Relaxed structures: KNb0.75Sb0.25O3/BiScO3 on BaTiO3(001)

Each layer is strained to the substrate's lattice, and an alloy is one ordered cell. In a superlattice, the layers' middles were held while the interfaces relaxed.

Bulk BiScO3, strained in its (001) plane, started from a⁻a⁻c⁻ tilts (BiScO3), relaxed in r2SCAN:
{"group": "Imma", "cell": {"a": 5.649, "b": 8.168, "c": 5.649}, "sites": [["Bi", "4e", 0, 0.25, 0.4691], ["O", "4e", 0, 0.25, 0.8876], ["O", "8g", 0.25, 0.0697, 0.25], ["Sc", "4a", 0, 0, 0]]}

A superlattice of the two layers (11 Bi, 13 K, 10 Nb, 72 O, 3 Sb and 11 Sc atoms), relaxed in r2SCAN:
120
Lattice="5.649 0 0 0 5.649 0 0 0.0001 48.1826" pbc="T T T"
Sc 0.014 5.599 0.01
O 4.052 1.335 0.421
O 4.424 3.998 0.452
Bi 2.719 5.315 2.002
O 0.562 0.136 2.075
Bi 5.436 2.551 2.071
O 2.378 3.037 2.051
O 4.059 1.22 3.528
O 4.609 3.912 3.681
Sc 5.641 0.002 4.07
Sc 2.855 2.814 4.082
O 1.844 4.62 4.425
O 1.123 1.733 4.541
Bi 2.768 0.202 6.101
O 3.48 2.646 6.103
Bi 0.041 3.016 6.07
O 5.011 5.492 6.092
O 1.062 1.742 7.652
O 1.763 4.567 7.652
Sc 0 0 8.104
Sc 2.825 2.825 8.104
O 3.886 1.082 8.557
O 4.587 3.907 8.557
O 0.641 0.169 10.13
Bi 5.601 2.622 10.13
O 2.184 2.994 10.13
Bi 2.873 5.447 10.13
O 3.886 1.082 11.704
O 4.587 3.907 11.704
Sc 0 0 12.156
Sc 2.825 2.825 12.156
O 1.062 1.742 12.609
O 1.763 4.567 12.609
Bi 2.776 0.202 14.182
O 3.465 2.655 14.182
Bi 0.048 3.027 14.182
O 5.008 5.48 14.182
O 1.041 1.759 15.755
O 1.754 4.574 15.76
Sc 2.851 2.836 16.19
Sc 5.633 5.638 16.184
O 3.853 1.061 16.614
O 4.531 3.958 16.67
O 0.627 0.224 18.191
O 2.251 2.943 18.195
Bi 2.897 5.447 18.15
Bi 0.069 2.551 18.304
O 3.917 1.063 19.743
O 4.563 3.876 20.008
Sc 2.877 2.763 20.188
Sc 0 5.644 20.236
O 1.002 1.769 20.393
O 1.552 4.364 20.579
Bi 0.458 3.135 22.011
K 2.893 0.064 22.31
O 2.698 2.759 22.362
O 5.519 5.599 22.353
O 1.349 4.226 24.231
Nb 0.09 0.057 24.284
O 1.359 1.425 24.3
O 4.194 1.418 24.339
Nb 2.958 2.85 24.336
O 4.181 4.243 24.329
K 2.832 0.008 26.31
K 0.021 2.844 26.304
O 2.774 2.837 26.307
O 5.636 5.636 26.29
Nb 5.642 0.003 28.274
O 1.401 1.414 28.283
O 4.226 1.417 28.265
Sb 2.814 2.829 28.288
O 1.401 4.242 28.29
O 4.224 4.238 28.277
K 2.82 0.002 30.272
O 5.637 0.003 30.26
O 2.821 2.823 30.264
K 5.643 2.826 30.271
Nb 0 0 32.246
O 1.412 1.413 32.246
O 4.236 1.412 32.246
Nb 2.825 2.825 32.246
O 1.413 4.237 32.246
O 4.237 4.237 32.246
O 0 0 34.238
K 2.825 0 34.234
K 0 2.825 34.234
O 2.824 2.825 34.238
Nb 0 0 36.23
O 1.412 1.412 36.23
O 4.237 1.412 36.23
Sb 2.825 2.825 36.23
O 1.412 4.237 36.23
O 4.237 4.237 36.23
O 0 0 38.222
K 2.824 0 38.227
K 0 2.825 38.227
O 2.825 2.825 38.223
O 1.415 1.455 40.203
O 4.237 1.455 40.215
Nb 2.825 2.718 40.2
O 1.418 4.276 40.207
O 4.237 4.276 40.219
Nb 0.004 5.54 40.228
O 0.026 0.024 42.197
K 0.008 2.803 42.196
O 2.807 2.838 42.196
K 2.827 5.633 42.195
Nb 5.647 0.006 44.229
O 1.432 1.43 44.239
O 4.245 1.432 44.166
Sb 2.837 2.834 44.162
O 1.431 4.239 44.23
O 4.241 4.241 44.153
K 2.834 0.032 46.124
K 5.646 2.844 46.141
O 5.565 5.637 46.145
O 2.954 2.838 46.203
O 1.275 1.669 48.115
Nb 2.746 2.792 48.134
O 1.774 4.489 48.156
